Relaxed structures from a DFT study of Ge on Sn's site in free-standing monolayer SnO

They can include metastable forms and reference structures, such as a clean host or a free molecule. Learned potentials proposed many of the starting structures, and made any amorphous part.

A slab (GeO50Sn49, charge +2), relaxed in r2SCAN+rVV10:
100
Lattice="18.7767 0 0 0 18.7767 0 0 0 18" pbc="T T F"
Sn 2.311 2.055 7.359
Sn 16.555 16.667 7.371
Sn 16.631 1.94 7.92
Sn 2.039 5.848 7.904
Sn 2.002 16.881 7.917
Sn 16.987 5.6 7.98
Sn 5.613 5.696 7.97
Sn 9.403 9.463 8.033
Sn 5.566 9.649 8.04
Sn 13.335 13.145 7.999
Sn 13.099 17.133 8.033
O 18.364 17.533 7.965
Sn 5.739 1.592 8.083
Sn 13.051 5.519 8.149
Sn 9.243 5.613 8.108
Sn 13.24 9.202 8.06
Sn 16.881 12.97 8.069
Sn 1.676 13.128 8.098
Sn 9.541 13.21 8.1
Sn 16.933 9.22 8.155
Sn 1.837 9.464 8.155
Sn 5.601 13.281 8.17
Sn 9.423 16.817 8.25
O 0.462 1.653 8.326
Sn 9.333 1.852 8.256
Sn 12.921 1.966 8.279
Sn 5.744 16.777 8.304
O 2.133 3.737 8.626
O 3.606 1.449 8.925
O 16.901 15.16 8.852
O 15.227 17.356 8.892
Ge 18.758 0.093 9.04
O 17.156 3.642 9.004
O 5.605 7.686 9.021
O 1.457 15.189 8.994
O 5.518 3.541 9.055
O 15.11 5.445 9.134
O 0.237 5.559 9.123
O 13.311 11.163 9.079
O 13.401 15.231 9.062
O 14.944 1.96 9.244
O 9.243 7.574 9.202
O 11.334 9.316 9.18
O 7.472 9.62 9.168
O 7.589 13.198 9.162
O 11.58 13.187 9.216
O 3.483 13.314 9.245
O 7.3 5.648 9.294
O 11.101 5.631 9.264
O 3.843 5.678 9.255
O 13.154 7.321 9.338
O 16.99 7.308 9.319
O 1.986 7.575 9.282
O 3.74 9.572 9.306
O 16.861 11.131 9.275
O 9.558 11.35 9.258
O 3.724 16.829 9.288
O 11.323 16.886 9.347
O 13.058 0.095 9.412
O 7.494 1.782 9.429
O 9.204 3.798 9.374
O 15.069 9.17 9.35
O 18.757 9.285 9.39
O 1.719 11.303 9.358
O 5.544 11.512 9.378
O 15.116 13.168 9.354
O 9.385 18.699 9.387
O 11.12 1.944 9.542
O 18.587 13.144 9.461
O 9.57 14.915 9.474
O 7.595 16.727 9.506
O 5.697 18.624 9.465
O 13.04 3.807 9.567
O 5.597 14.942 9.616
O 17.229 0.691 9.655
O 1.464 18.161 9.653
Sn 0.284 3.565 9.967
Sn 3.722 3.693 10.166
Sn 15.147 15.167 10.244
Sn 7.394 7.645 10.34
Sn 11.446 11.244 10.348
Sn 18.572 15.103 10.263
Sn 15.11 0.068 10.418
Sn 11.187 7.506 10.418
Sn 3.857 7.615 10.401
Sn 15.014 11.145 10.447
Sn 7.566 11.379 10.415
Sn 3.618 18.713 10.441
Sn 7.312 3.747 10.456
Sn 15.025 3.772 10.476
Sn 15.063 7.306 10.465
Sn 0.103 7.363 10.465
Sn 3.66 11.401 10.499
Sn 3.651 15.032 10.53
Sn 11.522 15.007 10.451
Sn 11.062 3.863 10.624
Sn 18.679 11.177 10.566
Sn 7.65 14.873 10.625
Sn 7.548 18.697 10.641
Sn 11.229 18.738 10.615

A slab (GeO50Sn49, charge +2), relaxed in rev-vdW-DF2:
100
Lattice="19.0771 0 0 0 19.0771 0 0 0 18" pbc="T T F"
Sn 2.352 2.095 7.339
Sn 16.823 16.935 7.36
O 18.643 17.895 7.85
Sn 16.898 1.999 7.906
Sn 2.083 5.952 7.898
Sn 1.993 17.131 7.911
Sn 17.243 5.689 7.973
Sn 5.709 5.808 7.977
Sn 9.551 9.636 8.045
Sn 5.651 9.821 8.045
Sn 13.563 13.362 8.017
Sn 13.301 17.401 8.026
Sn 5.833 1.612 8.088
Sn 13.229 5.61 8.14
Sn 9.375 5.715 8.111
Sn 13.447 9.357 8.072
Sn 17.146 13.186 8.097
Sn 1.674 13.326 8.118
Sn 9.692 13.427 8.11
Sn 17.186 9.347 8.163
Sn 1.855 9.61 8.162
Sn 5.677 13.49 8.172
O 0.477 1.704 8.315
Sn 9.46 1.868 8.253
Sn 13.102 1.993 8.265
Sn 5.82 17.042 8.301
Sn 9.57 17.071 8.253
O 2.19 3.807 8.602
O 3.666 1.467 8.911
O 17.188 15.438 8.888
O 15.457 17.658 8.862
Ge 19.045 0.113 9.002
O 17.419 3.72 9.021
O 5.695 7.827 9.025
O 1.455 15.423 9.02
O 5.613 3.596 9.056
O 15.319 5.526 9.114
O 0.254 5.651 9.109
O 13.542 11.348 9.1
O 13.627 15.482 9.071
O 15.172 2 9.22
O 9.386 7.717 9.212
O 11.517 9.484 9.198
O 7.587 9.796 9.182
O 7.697 13.416 9.158
O 11.777 13.404 9.229
O 11.254 5.724 9.277
O 3.915 5.779 9.271
O 7.414 5.755 9.318
O 13.344 7.436 9.342
O 17.245 7.398 9.341
O 2.023 7.702 9.301
O 3.793 9.737 9.312
O 17.119 11.296 9.274
O 9.712 11.55 9.286
O 3.51 13.515 9.256
O 3.757 17.099 9.276
O 13.253 0.101 9.416
O 9.331 3.854 9.362
O 15.303 9.301 9.38
O 19.036 9.409 9.399
O 1.716 11.468 9.381
O 5.621 11.708 9.405
O 15.373 13.395 9.4
O 11.5 17.147 9.358
O 9.525 18.979 9.39
O 7.609 1.794 9.455
O 11.273 1.967 9.542
O 18.862 13.345 9.51
O 9.719 15.145 9.507
O 7.704 16.98 9.505
O 5.775 18.909 9.487
O 17.509 0.725 9.646
O 13.22 3.86 9.561
O 5.659 15.182 9.616
O 1.434 18.431 9.648
Sn 0.29 3.626 9.959
Sn 3.788 3.76 10.165
Sn 18.865 15.327 10.319
Sn 15.39 15.426 10.27
Sn 15.34 0.081 10.401
Sn 11.355 7.632 10.435
Sn 3.92 7.75 10.42
Sn 7.511 7.786 10.36
Sn 11.632 11.436 10.374
Sn 7.678 11.578 10.438
Sn 3.665 19.006 10.434
Sn 7.426 3.804 10.471
Sn 15.236 3.832 10.47
Sn 15.282 7.402 10.481
Sn 0.098 7.462 10.479
Sn 15.259 11.313 10.477
Sn 3.705 11.585 10.523
Sn 11.704 15.249 10.476
Sn 3.688 15.274 10.535
Sn 11.216 3.915 10.63
Sn 18.957 11.329 10.593
Sn 7.754 15.11 10.639
Sn 11.395 19.033 10.626
Sn 7.663 18.977 10.661

A slab (GeO50Sn49, charge +1, net moment 1 μB), relaxed in rev-vdW-DF2:
100
Lattice="19.0771 0 0 0 19.0771 0 0 0 18" pbc="T T F"
Sn 1.808 2.144 7.67
Sn 17.23 2.082 7.674
Sn 17.283 16.929 7.669
Sn 1.875 16.967 7.676
Sn 13.479 1.792 7.832
Sn 5.618 1.891 7.829
Sn 5.769 5.645 7.847
Sn 9.552 9.528 7.848
Sn 13.3 13.449 7.848
Sn 13.444 17.199 7.83
Sn 5.6 17.268 7.832
Sn 9.563 1.793 7.882
Sn 9.599 5.5 7.851
Sn 13.353 5.659 7.858
Sn 1.882 5.942 7.894
Sn 17.099 5.944 7.905
Sn 5.894 9.482 7.87
Sn 13.195 9.583 7.87
Sn 1.982 13.116 7.904
Sn 17.182 13.149 7.894
Sn 5.747 13.387 7.858
Sn 9.488 13.565 7.854
Sn 9.495 17.291 7.881
Sn 2.005 9.509 7.964
Sn 17.053 9.575 7.965
O 1.632 0.022 8.52
O 17.482 19.033 8.526
O 7.548 1.83 8.942
O 3.559 1.95 8.918
O 1.782 3.994 8.949
O 17.203 3.952 8.918
O 9.589 7.462 8.9
O 9.515 11.594 8.895
O 1.896 15.096 8.925
O 15.518 17.137 8.9
O 11.507 17.264 8.937
O 11.574 1.758 8.966
O 15.506 1.828 8.951
O 19.055 1.958 9.011
O 13.492 3.662 8.998
O 7.69 5.507 9.017
O 3.838 5.762 9.015
O 5.901 7.526 9.023
O 13.214 7.61 8.968
O 19.064 9.545 9.015
O 5.886 11.439 8.98
O 13.177 11.556 9.003
O 15.223 13.339 9.019
O 11.388 13.576 9.031
O 17.294 15.09 8.963
O 5.604 15.383 8.988
O 0.055 17.097 9.006
O 3.592 17.217 8.966
O 7.49 17.316 8.98
O 5.494 0.065 9.12
O 9.596 3.595 9.141
O 5.625 3.726 9.061
O 11.498 5.519 9.073
O 15.199 5.767 9.12
O 19.01 5.952 9.069
O 4.035 9.474 9.062
O 15.033 9.602 9.083
O 0.058 13.124 9.055
O 3.897 13.277 9.108
O 7.6 13.53 9.083
O 13.437 15.376 9.066
O 9.474 15.483 9.131
O 13.573 19.012 9.139
O 9.525 0.006 9.212
O 17.019 7.772 9.227
O 7.778 9.493 9.15
O 11.327 9.562 9.158
O 2.047 11.302 9.241
O 1.978 7.718 9.26
O 17.075 11.376 9.254
Ge 0.018 19.067 9.46
Sn 3.547 0.05 10.092
Sn 15.53 19.016 10.094
Sn 11.547 3.643 10.229
Sn 7.613 3.676 10.225
Sn 15.338 3.794 10.183
Sn 3.714 3.85 10.171
Sn 19.031 3.96 10.185
Sn 7.76 7.496 10.202
Sn 11.389 7.542 10.203
Sn 7.714 11.51 10.205
Sn 11.333 11.572 10.201
Sn 0.057 15.107 10.186
Sn 15.354 15.245 10.172
Sn 3.761 15.251 10.184
Sn 7.534 15.418 10.23
Sn 11.453 15.415 10.226
Sn 7.519 0.039 10.252
Sn 3.981 7.611 10.274
Sn 15.069 7.691 10.285
Sn 19.038 7.748 10.331
Sn 0.021 11.338 10.329
Sn 4.013 11.369 10.283
Sn 15.083 11.479 10.274
Sn 11.537 19.045 10.251

A slab (GeO50Sn49), relaxed in rev-vdW-DF2:
100
Lattice="19.0771 0 0 0 19.0771 0 0 0 18" pbc="T T F"
Sn 1.802 2.058 7.785
Sn 17.28 2.062 7.785
Sn 5.826 5.663 7.832
Sn 13.248 5.661 7.832
Sn 2.008 5.889 7.82
Sn 17.076 5.887 7.819
Sn 17.06 9.491 7.85
Sn 5.93 9.57 7.821
Sn 9.538 9.6 7.836
Sn 13.147 9.562 7.82
Sn 1.92 13.161 7.829
Sn 17.151 13.16 7.83
Sn 5.718 13.444 7.832
Sn 13.362 13.441 7.832
Sn 9.542 13.609 7.844
Sn 1.767 17.085 7.763
Sn 17.305 17.089 7.763
Sn 9.536 1.747 7.868
Sn 5.572 1.808 7.861
Sn 13.503 1.816 7.861
Sn 9.535 5.515 7.859
Sn 2.018 9.496 7.85
Sn 5.546 17.234 7.858
Sn 13.533 17.241 7.858
Sn 9.541 17.25 7.882
O 1.604 0.036 8.781
O 17.472 0.041 8.781
O 11.544 1.753 8.948
O 0.005 5.929 8.856
O 9.536 7.524 8.859
O 5.963 7.628 8.938
O 13.112 7.621 8.942
O 0 9.477 8.894
O 9.541 11.676 8.904
O 1.817 15.091 8.907
O 17.252 15.093 8.904
O 7.511 17.245 8.935
O 11.572 17.249 8.937
O 7.528 1.748 8.95
O 3.607 1.901 9.044
O 15.472 1.909 9.042
O 0.003 2.197 9.016
O 5.664 3.7 8.995
O 13.411 3.703 9.001
O 1.955 4.044 8.981
O 17.13 4.047 8.985
O 3.978 5.811 9.015
O 15.102 5.809 9.008
O 4.042 9.53 8.951
O 15.035 9.52 8.95
O 5.874 11.517 8.967
O 13.204 11.509 8.963
O 19.072 13.096 8.978
O 3.829 13.289 9.029
O 15.245 13.286 9.036
O 7.611 13.586 9.004
O 11.473 13.583 9.007
O 5.562 15.367 9.038
O 13.518 15.369 9.032
O 3.542 17.185 9.002
O 15.533 17.192 9.006
O 9.534 3.564 9.095
O 7.677 5.535 9.091
O 11.392 5.533 9.088
O 2.047 7.702 9.145
O 17.035 7.697 9.147
O 7.789 9.607 9.146
O 11.288 9.602 9.146
O 2.002 11.296 9.119
O 17.07 11.291 9.116
O 19.074 17.074 9.141
O 9.543 15.465 9.169
O 5.493 19.045 9.159
O 9.539 19.028 9.19
O 13.584 19.055 9.158
Ge 0 18.996 9.929
Sn 0.004 4.03 10.144
Sn 3.521 0.006 10.186
Sn 15.555 0.014 10.186
Sn 7.585 3.631 10.209
Sn 11.485 3.632 10.21
Sn 3.79 3.868 10.187
Sn 15.29 3.871 10.186
Sn 7.747 7.576 10.184
Sn 11.326 7.572 10.185
Sn 0.003 7.677 10.187
Sn 4.022 7.672 10.193
Sn 15.058 7.665 10.192
Sn 19.075 11.283 10.207
Sn 3.955 11.397 10.195
Sn 15.12 11.39 10.195
Sn 7.711 11.6 10.181
Sn 11.37 11.596 10.181
Sn 19.073 15.079 10.169
Sn 3.675 15.235 10.172
Sn 15.399 15.238 10.172
Sn 7.545 15.413 10.216
Sn 11.539 15.414 10.216
Sn 7.518 19.04 10.237
Sn 11.559 19.045 10.237

A slab (GeO50Sn49, charge -1, net moment 1 μB), relaxed in rev-vdW-DF2:
100
Lattice="19.0771 0 0 0 19.0771 0 0 0 18" pbc="T T F"
Sn 1.654 1.918 7.627
Sn 1.814 5.721 7.823
Sn 5.861 9.42 7.824
Sn 2.115 9.581 7.777
Sn 17.143 9.634 7.806
Sn 17.126 13.227 7.778
Sn 2.141 13.28 7.758
Sn 5.823 13.485 7.849
Sn 17.176 17.004 7.842
Sn 1.803 17.218 7.773
Sn 5.578 1.867 7.916
Sn 9.667 1.88 7.947
Sn 13.645 1.879 7.927
Sn 5.644 5.478 7.859
Sn 9.598 5.505 7.881
Sn 13.432 5.762 7.902
Sn 17.166 5.926 7.898
Sn 9.426 9.428 7.883
Sn 13.138 9.575 7.874
Sn 13.164 13.327 7.875
Sn 9.426 13.525 7.912
Sn 13.477 17.148 7.928
Sn 9.595 17.347 7.921
Sn 5.595 17.432 7.914
Sn 17.383 1.951 8.001
O 0.127 9.653 8.807
O 5.929 11.441 8.824
O 0.137 13.219 8.756
O 0 16.745 8.806
O 1.418 0.121 8.939
O 3.557 1.886 8.926
O 7.62 5.446 8.948
O 2.05 7.733 8.947
O 15.115 9.658 8.881
O 9.363 11.487 8.899
O 15.116 13.194 8.89
O 2.095 15.147 8.863
O 7.649 1.883 8.987
O 11.687 1.889 9.045
O 1.588 3.764 8.973
O 13.573 3.843 9.038
O 17.23 4.049 9.024
O 3.678 5.578 9.021
O -0.001 6.027 8.998
O 5.743 7.387 8.96
O 9.493 7.398 8.998
O 4.061 9.505 9.024
O 2.163 11.426 9.04
O 5.659 15.533 8.997
O 7.598 17.419 8.973
O 17.347 18.885 8.988
O 11.539 5.624 9.063
O 15.28 5.934 9.125
O 13.238 7.723 9.071
O 17.147 7.895 9.12
O 11.196 9.496 9.135
O 13.074 11.438 9.101
O 17.165 11.436 9.099
O 4.054 13.348 9.081
O 11.246 13.434 9.128
O 17.121 14.97 9.054
O 13.313 15.191 9.069
O 9.495 15.494 9.107
O 11.562 17.245 9.071
O 3.589 17.381 9.062
O 13.588 19.034 9.107
O 9.666 0.079 9.219
O 5.588 3.673 9.186
O 9.662 3.694 9.207
O 7.631 9.364 9.183
O 7.584 13.572 9.183
O 15.348 17.009 9.154
O 5.577 0.121 9.289
O 15.44 1.902 9.254
O 18.499 1.908 9.904
Sn 0.089 7.844 10.143
Sn 0.127 11.456 10.091
Sn 0.09 15.061 10.053
Sn 3.492 0.127 10.238
Ge 18.943 0.084 10.205
Sn 3.557 3.704 10.196
Sn 7.608 7.374 10.19
Sn 11.365 7.546 10.238
Sn 3.865 7.551 10.158
Sn 15.207 7.82 10.223
Sn 4.048 11.425 10.171
Sn 15.151 11.435 10.168
Sn 7.609 11.457 10.191
Sn 11.211 11.461 10.237
Sn 15.26 15.079 10.217
Sn 3.798 15.343 10.171
Sn 7.561 15.525 10.232
Sn 11.646 0.037 10.28
Sn 7.613 0.103 10.285
Sn 7.61 3.685 10.251
Sn 11.637 3.753 10.258
Sn 15.395 3.886 10.279
Sn 11.423 15.353 10.266
Sn 15.478 19.006 10.294
Sn 18.988 3.954 10.373

A slab (GeO50Sn49, charge -2), relaxed in r2SCAN+rVV10:
100
Lattice="18.7767 0 0 0 18.7767 0 0 0 18" pbc="T T F"
Sn 2.208 17.391 7.359
Sn 17.409 16.933 7.501
Sn 2.13 1.603 7.722
Sn 16.745 1.81 7.804
Sn 13.111 1.881 7.833
Sn 13.171 16.73 7.821
Sn 9.594 1.753 7.921
Sn 5.855 1.876 7.939
Sn 16.781 5.705 7.917
Sn 13.047 5.802 7.921
Sn 9.478 16.713 7.893
Sn 5.535 17.118 7.888
Sn 1.838 5.365 8.024
Sn 5.777 5.528 8.017
Sn 9.453 5.772 7.971
Sn 5.498 9.316 8.038
Sn 16.968 9.351 8.023
Sn 9.276 9.583 8.028
Sn 13.159 9.634 7.989
Sn 9.202 13.138 8.033
Sn 5.414 13.243 7.966
Sn 1.944 9.243 8.053
Sn 1.811 13.297 8.135
Sn 17.106 13.31 8.102
Sn 13.219 13.308 8.36
O 0.322 17.826 8.377
O 16.345 18.5 8.399
O 13.121 18.638 8.788
O 3.936 1.996 8.931
O 9.551 3.761 8.925
O 13.037 3.832 8.937
O 17.406 15.368 8.935
O 7.514 16.95 8.9
O 14.888 1.888 9.017
O 16.689 3.852 8.975
O 18.626 5.611 9.01
O 5.455 15.254 9.003
O 7.859 1.718 9.149
O 6.046 3.666 9.099
O 3.929 5.381 9.113
O 14.839 5.775 9.113
O 9.408 7.747 9.145
O 13.039 7.739 9.061
O 15.022 9.471 9.128
O 11.238 9.688 9.099
O 5.429 11.27 9.063
O 11.102 13.137 9.123
O 11.463 16.469 9.083
O 3.595 17.234 9.102
O 9.669 18.509 9.053
O 5.755 0.094 9.194
O 11.358 1.793 9.21
O 7.714 5.709 9.238
O 11.243 5.802 9.222
O 1.967 7.265 9.155
O 5.644 7.407 9.203
O 16.833 7.539 9.243
O 0.124 9.212 9.189
O 7.353 9.441 9.179
O 17.053 11.141 9.201
O 1.876 11.249 9.154
O 7.226 13.213 9.177
O 9.206 14.979 9.155
O 18.218 1.714 9.294
O 3.715 9.266 9.344
O 9.168 11.36 9.332
O 13.269 11.428 9.306
O 3.694 13.273 9.266
O 15.398 13.282 9.349
O 1.774 15.08 9.332
O 14.613 16.468 9.263
O 18.744 13.14 9.516
O 1.76 3.942 9.587
O 1.846 0.798 9.712
Ge 0.162 0.085 9.995
Sn 15.049 18.523 9.994
Sn 11.312 3.782 10.234
Sn 14.916 3.758 10.167
O 13.128 14.289 10.196
Sn 7.309 15.153 10.22
Sn 11.459 18.584 10.199
Sn 7.673 18.665 10.241
Sn 3.695 3.646 10.344
Sn 18.534 3.64 10.303
Sn 7.783 3.693 10.267
Sn 0.021 7.327 10.305
Sn 14.932 7.596 10.299
Sn 11.256 7.725 10.295
Sn 7.244 11.332 10.347
Sn 3.636 15.33 10.292
Sn 3.791 0.21 10.37
Sn 3.769 7.273 10.351
Sn 7.522 7.567 10.351
Sn 0.073 11.131 10.406
Sn 3.678 11.293 10.357
Sn 15.209 11.288 10.386
Sn 11.193 11.388 10.387
Sn 11.115 14.897 10.512
Sn 0.03 15.097 10.464
Sn 15.043 14.988 10.641

A slab (GeO50Sn49, charge -2), relaxed in rev-vdW-DF2:
100
Lattice="19.0771 0 0 0 19.0771 0 0 0 18" pbc="T T F"
Sn 0.897 2.212 7.32
Sn 16.899 2.735 7.477
Sn 17.152 17.017 7.791
Sn 2.055 17.073 7.984
Sn 13.514 1.896 8.105
Sn 5.429 5.506 8.11
Sn 1.674 5.718 8.081
Sn 5.737 9.46 8.111
Sn 1.991 9.714 8.149
Sn 2.067 13.348 8.1
Sn 13.169 13.339 8.133
Sn 17.069 13.293 8.06
Sn 9.503 2.063 8.236
Sn 9.53 5.571 8.16
Sn 13.611 5.662 8.217
Sn 9.506 9.296 8.154
Sn 13.299 9.475 8.17
Sn 17.122 9.681 8.218
Sn 5.943 13.413 8.176
Sn 9.556 13.407 8.207
O 0.047 16.323 8.202
Sn 13.314 17.389 8.187
Sn 5.517 1.806 8.255
Sn 17.201 5.943 8.306
Sn 5.84 17.293 8.306
Sn 9.563 17.33 8.259
O 15.609 1.748 9.019
O 1.38 3.63 8.989
O 7.445 5.567 9.113
O 0.013 13.371 9.135
O 16.928 15.197 9.095
Ge 0.129 0.485 9.246
O 11.644 5.614 9.224
O 5.52 7.441 9.208
O 1.96 7.844 9.228
O 9.506 11.282 9.186
O 5.96 11.418 9.214
O 15.055 13.282 9.214
O 2.167 15.199 9.244
O 13.249 15.321 9.211
O 15.219 17.265 9.245
O 3.65 1.663 9.345
O 11.464 2.08 9.285
O 17.32 3.899 9.289
O 3.451 5.566 9.316
O 7.599 9.271 9.325
O 11.361 9.322 9.35
O 3.941 9.642 9.338
O 0.033 9.749 9.266
O 15.17 9.667 9.344
O 13.131 11.375 9.297
O 4.057 13.319 9.26
O 9.608 15.355 9.338
O 17.641 18.527 9.275
O 9.546 0.193 9.381
O 13.369 0.166 9.418
O 7.592 2.072 9.378
O 5.423 3.745 9.442
O 13.64 3.714 9.351
O 19.071 6.07 9.366
O 9.509 7.348 9.405
O 13.445 7.617 9.383
O 17.1 11.547 9.447
O 2.03 11.565 9.441
O 5.896 15.297 9.404
O 3.962 17.205 9.429
O 5.841 0.047 9.495
O 17.127 7.882 9.485
O 11.348 13.336 9.47
O 7.791 13.37 9.501
O 7.756 17.261 9.532
O 11.442 17.336 9.46
O 9.54 3.936 9.574
O 15.4 5.767 9.618
O 1.514 18.357 9.675
Sn 0.009 15.389 10.084
Sn 15.786 0.014 10.345
Sn 3.399 3.542 10.366
Sn 7.483 7.38 10.421
Sn 3.721 7.558 10.437
Sn 15.18 15.327 10.354
Sn 15.482 3.669 10.498
Sn 11.569 3.834 10.523
Sn 7.452 3.861 10.537
Sn 11.481 7.45 10.5
Sn 0.09 7.862 10.512
Sn 7.71 11.331 10.472
Sn 11.327 11.329 10.491
Sn 4.005 11.497 10.488
Sn 15.11 11.524 10.5
Sn 0.03 11.619 10.484
Sn 3.943 15.265 10.506
Sn 11.467 15.359 10.533
Sn 7.664 0.164 10.62
Sn 11.518 0.21 10.552
Sn 15.256 7.759 10.635
Sn 7.752 15.329 10.616
Sn 3.455 18.992 10.597
O 18.959 1.53 10.68
Sn 19.059 3.604 10.668
